Relaxed structures: P-62m Pd2Si(11-21) on Pm-3m ScPt3(111)

2 cells of Pd2Si(11-21) on 4 of ScPt3(111), with [11-2-6] along [1-21]; the film is strained by +2.3% and +0.4% in the plane and −0.8% along its normal. The learned potential PET-MAD placed the film on the substrate, for up to three pairs of terminations. DFT then relaxed up to 6 Å on each side of the interface, with the rest of the substrate held and the rest of the film rigid, and the same atoms of each slab alone.

The interface (60 Pd, 72 Pt, 24 Sc and 30 Si atoms), relaxed in r2SCAN+rVV10:
186
Lattice="0 9.7329 0 -11.2386 0 0 0 0 38.4" pbc="T T F"
Sc -8.432 1.625 7.342
Sc -2.813 1.625 7.342
Sc -5.623 6.492 7.342
Sc -0.004 6.492 7.342
Pt -5.622 1.657 7.372
Pt -0.002 1.657 7.372
Pt -9.862 4.044 7.371
Pt -6.999 4.043 7.371
Pt -4.242 4.044 7.371
Pt -1.38 4.043 7.371
Pt -8.431 6.524 7.372
Pt -2.812 6.524 7.372
Pt -9.809 8.909 7.371
Pt -7.052 8.911 7.371
Pt -4.189 8.909 7.371
Pt -1.433 8.911 7.371
Sc -5.62 3.246 9.613
Sc -0.001 3.246 9.613
Sc -8.43 8.113 9.613
Sc -2.811 8.113 9.613
Pt -9.832 0.816 9.652
Pt -7.027 0.815 9.651
Pt -4.213 0.816 9.652
Pt -1.408 0.815 9.651
Pt -8.43 3.245 9.651
Pt -2.81 3.245 9.651
Pt -9.837 5.682 9.651
Pt -7.022 5.683 9.652
Pt -4.217 5.682 9.651
Pt -1.403 5.683 9.652
Pt -5.62 8.111 9.651
Pt -0.001 8.111 9.651
Pt -8.429 0 11.923
Sc -5.619 0 11.923
Pt -2.81 0 11.923
Sc 0 0 11.923
Pt -9.834 2.433 11.923
Pt -7.024 2.433 11.923
Pt -4.215 2.433 11.923
Pt -1.405 2.433 11.923
Sc -8.429 4.866 11.923
Pt -5.619 4.866 11.923
Sc -2.81 4.866 11.923
Pt 0 4.866 11.923
Pt -9.834 7.3 11.923
Pt -7.024 7.3 11.923
Pt -4.215 7.3 11.923
Pt -1.405 7.3 11.923
Sc -8.429 1.622 14.217
Pt -5.619 1.622 14.217
Sc -2.81 1.622 14.217
Pt 0 1.622 14.217
Pt -9.834 4.055 14.217
Pt -7.024 4.055 14.217
Pt -4.215 4.055 14.217
Pt -1.405 4.055 14.217
Pt -8.429 6.489 14.217
Sc -5.619 6.489 14.217
Pt -2.81 6.489 14.217
Sc 0 6.489 14.217
Pt -9.834 8.922 14.217
Pt -7.024 8.922 14.217
Pt -4.215 8.922 14.217
Pt -1.405 8.922 14.217
Pt -9.828 0.819 16.494
Pt -7.043 0.834 16.547
Pt -4.228 0.818 16.507
Pt -1.427 0.815 16.465
Sc -5.645 3.244 16.543
Pt -8.423 3.255 16.52
Pt -2.827 3.263 16.486
Sc -0.002 3.255 16.504
Pt -9.835 5.673 16.508
Pt -7.034 5.687 16.502
Pt -4.222 5.699 16.49
Pt -1.399 5.691 16.53
Sc -8.431 8.137 16.523
Pt -5.639 8.132 16.488
Sc -2.809 8.12 16.536
Pt -0.006 8.099 16.501
Sc -0.055 0.022 18.645
Sc -5.643 0.036 18.741
Sc -2.802 4.928 18.707
Pt -2.81 0 18.827
Pt -4.181 2.418 18.784
Pt -1.466 2.391 18.754
Pt -9.842 2.475 18.76
Sc -8.383 4.882 18.778
Pt -5.59 4.885 18.764
Pt -9.87 7.267 18.767
Pt -7.001 7.296 18.805
Pt -4.242 7.363 18.759
Pt -8.51 0.02 18.898
Pt -0.018 4.853 18.86
Pt -1.44 7.284 18.934
Pt -7.116 2.405 18.998
Si -0.405 3.198 20.644
Si -9.741 8.492 20.746
Si -4.315 3.621 20.768
Si -6.089 7.784 20.922
Pd -10.195 1.204 21.106
Pd -5.43 1.549 21.113
Pd -4.452 6.027 21.111
Pd -11.037 6.386 21.149
Pd -9.469 3.959 21.226
Pd -6.644 4.233 21.189
Pd -3.936 8.851 21.18
Pd -0.957 8.987 21.15
Pd -2.428 1.679 21.31
Pd -8.197 6.606 21.266
Si -2.236 6.998 21.379
Si -7.832 2.193 21.544
Pd -7.74 9.472 21.636
Pd -2.2 4.518 21.657
Si -4.18 0.729 23.029
Si -0.534 0.881 22.977
Si -6.121 5.737 23.023
Si -9.829 5.562 23.064
Pd -0.158 3.512 23.218
Pd -4.62 3.712 23.249
Pd -10.229 8.602 23.198
Pd -5.719 8.441 23.296
Pd -6.485 1.493 23.6
Pd -9.387 1.55 23.63
Pd -7.922 3.986 23.637
Pd -3.777 6.419 23.641
Pd -0.891 6.374 23.593
Pd -2.308 8.87 23.614
Pd -8 6.841 24.045
Pd -2.393 1.986 24.064
Si -2.345 4.468 24.128
Si -7.973 9.332 24.116
Si -0.47 7.935 25.35
Si -9.83 3.08 25.375
Si -6.091 3.056 25.367
Si -4.207 7.931 25.402
Pd -4.541 0.87 25.539
Pd -0.172 0.857 25.487
Pd -5.782 5.738 25.512
Pd -10.167 5.754 25.538
Pd -3.825 3.671 25.933
Pd -0.861 3.667 25.932
Pd -9.444 8.537 25.933
Pd -6.481 8.533 25.932
Pd -7.956 1.291 25.984
Pd -2.337 6.158 25.984
Si -2.343 1.762 26.484
Pd -7.958 4.119 26.451
Si -7.962 6.629 26.484
Pd -2.339 8.986 26.451
Si -9.835 0.458 27.622
Si -6.084 0.452 27.622
Si -4.215 5.325 27.622
Si -0.465 5.318 27.622
Pd -10.201 3.137 27.922
Pd -5.719 3.136 27.92
Pd -4.581 8.004 27.922
Pd -0.1 8.003 27.92
Pd -3.837 1.042 28.247
Pd -0.844 1.043 28.246
Pd -9.456 5.909 28.247
Pd -6.463 5.91 28.246
Pd -2.345 3.527 28.317
Pd -7.965 8.393 28.317
Pd -7.959 1.517 28.684
Pd -2.34 6.383 28.684
Si -7.96 3.994 28.92
Si -2.34 8.861 28.92
Pd -10.127 0.265 30.084
Pd -5.791 0.262 30.081
Si -4.231 2.51 30.128
Si -0.448 2.507 30.13
Pd -4.508 5.131 30.084
Pd -0.172 5.129 30.081
Si -9.85 7.377 30.128
Si -6.067 7.373 30.13
Pd -2.341 0.867 30.574
Pd -9.415 3.033 30.638
Pd -6.504 3.033 30.635
Pd -7.96 5.733 30.574
Pd -3.795 7.899 30.638
Pd -0.885 7.9 30.635
Si -7.958 1.127 31.054
Pd -2.339 3.632 31.076
Si -2.338 5.994 31.054
Pd -7.958 8.499 31.076

The strained slab of P-62m Pd2Si(11-21) alone (60 Pd and 30 Si atoms), relaxed in r2SCAN+rVV10:
90
Lattice="0 9.7329 0 -11.2386 0 0 0 0 24" pbc="T T F"
Pd -10.264 1.008 6.961
Pd -5.627 1.1 6.968
Si -0.447 2.953 7.013
Si -4.298 3.09 6.958
Pd -4.645 5.875 6.961
Pd -0.008 5.966 6.968
Si -6.066 7.819 7.014
Si -9.918 7.956 6.958
Pd -2.419 1.468 7.21
Pd -8.039 6.334 7.21
Pd -9.471 3.772 7.259
Pd -6.548 3.809 7.255
Pd -3.852 8.639 7.258
Pd -0.929 8.675 7.255
Si -7.977 1.922 7.43
Si -2.358 6.788 7.43
Pd -2.34 4.312 7.636
Pd -7.959 9.178 7.637
Si -4.189 0.824 8.88
Si -0.568 0.841 8.859
Si -9.808 5.69 8.88
Si -6.187 5.707 8.859
Pd -4.665 3.792 9.297
Pd -0.086 3.777 9.306
Pd -5.705 8.644 9.306
Pd -10.285 8.659 9.297
Pd -9.456 1.623 9.518
Pd -6.535 1.618 9.513
Pd -3.837 6.489 9.518
Pd -0.916 6.485 9.513
Pd -7.994 4.109 9.649
Pd -2.376 8.975 9.648
Pd -2.38 2.088 9.961
Pd -7.999 6.955 9.961
Si -2.378 4.57 10.091
Si -7.997 9.437 10.091
Si -6.12 3.105 11.343
Si -0.501 7.972 11.343
Pd -4.549 0.917 11.427
Pd -0.209 0.916 11.422
Si -9.869 3.098 11.352
Pd -10.168 5.784 11.427
Pd -5.829 5.782 11.422
Si -4.25 7.965 11.352
Pd -7.992 1.348 11.94
Pd -3.861 3.727 11.89
Pd -0.897 3.723 11.889
Pd -2.373 6.214 11.94
Pd -9.48 8.593 11.89
Pd -6.516 8.589 11.889
Si -2.378 1.819 12.441
Pd -7.994 4.175 12.408
Si -7.998 6.685 12.441
Pd -2.375 9.042 12.408
Si -9.87 0.514 13.579
Si -6.12 0.508 13.579
Si -4.251 5.381 13.579
Si -0.501 5.375 13.579
Pd -10.237 3.193 13.878
Pd -5.755 3.192 13.877
Pd -4.617 8.06 13.878
Pd -0.136 8.059 13.877
Pd -3.872 1.098 14.203
Pd -0.88 1.099 14.203
Pd -9.492 5.965 14.203
Pd -6.499 5.966 14.203
Pd -2.381 3.583 14.274
Pd -8.001 8.449 14.274
Pd -7.995 1.573 14.641
Pd -2.376 6.439 14.641
Si -7.995 4.05 14.877
Si -2.376 8.917 14.877
Pd -10.163 0.321 16.04
Pd -5.827 0.319 16.037
Pd -4.544 5.187 16.04
Pd -0.208 5.185 16.037
Si -4.267 2.566 16.085
Si -0.484 2.563 16.087
Si -9.886 7.433 16.085
Si -6.103 7.429 16.087
Pd -2.377 0.923 16.531
Pd -7.996 5.789 16.531
Pd -9.45 3.089 16.595
Pd -6.54 3.089 16.592
Pd -3.831 7.956 16.595
Pd -0.92 7.956 16.592
Si -7.994 1.183 17.011
Pd -2.375 3.689 17.032
Si -2.374 6.05 17.011
Pd -7.994 8.555 17.032
